Relaxed point defects in Y2CI2 (R-3m)

Each is one defect in a periodic cell, named by the atoms that it adds and removes. Nearby atoms may have rearranged, and its site needn't be the most stable one. Unless it was free, the lattice is the bulk crystal's, which may come from another functional.

One interstitial H atom (C10HI20Y20, charge +1), loosely relaxed in r2SCAN+rVV10:
51
Lattice="-9.6454 3.3413 0 -3.8582 -4.455 -10.4507 -5.7873 -5.5688 10.4507" pbc="T T T"
H -13.503 -1.11 -9.323
Y -11.473 -2.288 -9.139
I -9.617 -3.356 -6.973
I -13.505 -3.332 -7.019
I -5.768 -3.347 -7.02
I -11.581 -0.006 -7.014
I -15.416 -4.455 -3.476
I -11.581 -4.464 -3.477
I -7.712 -4.46 -3.478
I -13.498 -1.112 -3.483
I -9.641 -1.102 -3.471
I -5.788 -1.103 -3.484
Y -13.499 -5.559 -1.314
Y -5.778 -5.563 -1.324
Y -17.303 -5.539 -1.303
Y -9.641 -5.541 -1.335
Y -11.576 -2.239 -1.323
Y -7.71 -2.24 -1.326
Y -3.875 -2.243 -1.342
Y -9.644 1.055 -1.298
Y -5.771 1.105 -1.333
C -9.643 -10.021 -0.003
C -15.431 -6.687 0.009
C -11.572 -6.681 0.002
C -7.72 -6.679 -0.003
C -13.504 -3.342 0.001
C -9.644 -3.334 -0.007
C -5.788 -3.347 -0.006
C -11.579 0.002 -0.007
C -7.703 0.003 -0.004
C -3.853 -0.013 0
Y -13.49 -7.79 1.322
Y -9.639 -7.669 1.308
Y -15.426 -4.447 1.327
Y -11.58 -4.435 1.314
Y -7.71 -4.441 1.311
Y -2.028 -1.179 1.307
Y -13.51 -1.132 1.311
Y -9.652 -1.122 1.32
Y -5.798 -1.133 1.306
I -13.509 -5.573 3.468
I -5.785 -5.583 3.465
I -9.65 -5.55 3.478
I -11.577 -2.22 3.473
I -7.731 -2.222 3.467
I -3.874 -2.239 3.477
I -7.692 -6.687 7.012
I -5.79 -3.358 7.022
I -13.525 -3.344 7.021
I -9.639 -3.32 6.973
Y -7.764 -4.431 9.147

One interstitial H atom (C10HI20Y20, charge -1), relaxed in r2SCAN+rVV10:
51
Lattice="-9.6454 3.3413 0 -3.8582 -4.455 -10.4507 -5.7873 -5.5688 10.4507" pbc="T T T"
Y -11.57 -2.208 -9.154
I -13.488 -3.343 -6.989
I -9.637 -3.338 -6.988
I -5.761 -3.321 -7.02
I -11.552 0.002 -7.008
H -3.861 -2.349 -5.225
I -15.439 -4.459 -3.471
I -11.566 -4.456 -3.477
I -7.718 -4.453 -3.474
I -9.649 -1.125 -3.472
I -5.792 -1.12 -3.454
I -13.495 -1.134 -3.449
Y -17.357 -5.577 -1.317
Y -13.489 -5.57 -1.314
Y -9.64 -5.564 -1.317
Y -5.781 -5.561 -1.314
Y -11.586 -2.218 -1.306
Y -7.706 -2.216 -1.31
Y -3.858 -2.221 -1.304
Y -9.647 1.103 -1.319
Y -5.784 1.099 -1.313
C -9.637 -10.011 0.006
C -15.425 -6.679 -0.014
C -11.578 -6.672 -0.007
C -7.707 -6.68 -0.02
C -9.636 -3.352 -0.007
C -13.503 -3.335 0.002
C -5.785 -3.344 0
C -11.564 -0.008 -0.009
C -7.716 -0.002 -0.002
C -3.862 -0.01 -0.021
Y -13.5 -7.787 1.306
Y -9.637 -7.803 1.292
Y -15.432 -4.464 1.293
Y -11.557 -4.458 1.292
Y -7.718 -4.457 1.298
Y -13.508 -1.115 1.302
Y -9.647 -1.108 1.299
Y -5.781 -1.099 1.301
Y -1.914 -1.095 1.308
I -9.643 -5.554 3.44
I -13.488 -5.558 3.457
I -5.783 -5.567 3.458
I -11.576 -2.223 3.459
I -7.701 -2.221 3.454
I -3.85 -2.228 3.461
I -7.731 -6.694 7.002
I -13.503 -3.344 6.973
I -9.648 -3.339 6.976
I -5.787 -3.345 6.978
Y -7.721 -4.47 9.136

One interstitial H atom (C10HI20Y20, atomic moments summing to 0.5 μB), relaxed in r2SCAN+rVV10:
51
Lattice="-9.6454 3.3413 0 -3.8582 -4.455 -10.4507 -5.7873 -5.5688 10.4507" pbc="T T T"
Y -11.571 -2.223 -9.15
I -13.5 -3.344 -6.992
I -9.646 -3.346 -6.993
I -5.794 -3.342 -7.01
I -11.564 -0.006 -7.006
H -3.851 -2.292 -5.23
I -15.433 -4.458 -3.474
I -11.565 -4.452 -3.473
I -7.711 -4.45 -3.469
I -13.496 -1.123 -3.455
I -9.645 -1.116 -3.471
I -5.787 -1.114 -3.462
Y -17.356 -5.568 -1.318
Y -13.495 -5.569 -1.321
Y -9.64 -5.568 -1.318
Y -5.782 -5.571 -1.315
Y -11.57 -2.228 -1.312
Y -7.709 -2.226 -1.313
Y -3.854 -2.228 -1.312
Y -9.638 1.107 -1.316
Y -5.783 1.109 -1.317
C -9.642 -10.021 -0.003
C -15.428 -6.682 -0.01
C -11.576 -6.679 -0.007
C -7.712 -6.682 -0.009
C -13.501 -3.34 -0.005
C -9.638 -3.345 -0.008
C -5.783 -3.342 -0.006
C -11.564 -0.004 -0.007
C -7.713 -0.001 -0.004
C -3.855 -0.004 -0.012
Y -13.505 -7.791 1.3
Y -9.641 -7.798 1.297
Y -15.43 -4.456 1.299
Y -11.57 -4.453 1.301
Y -7.715 -4.453 1.303
Y -13.502 -1.115 1.304
Y -9.644 -1.114 1.306
Y -5.783 -1.113 1.304
Y -1.925 -1.113 1.302
I -9.645 -5.568 3.445
I -13.496 -5.568 3.456
I -5.783 -5.572 3.456
I -11.577 -2.225 3.46
I -7.708 -2.224 3.459
I -3.858 -2.234 3.458
I -7.704 -6.677 6.993
I -13.495 -3.334 6.979
I -9.641 -3.341 6.978
I -5.78 -3.338 6.978
Y -7.712 -4.454 9.134
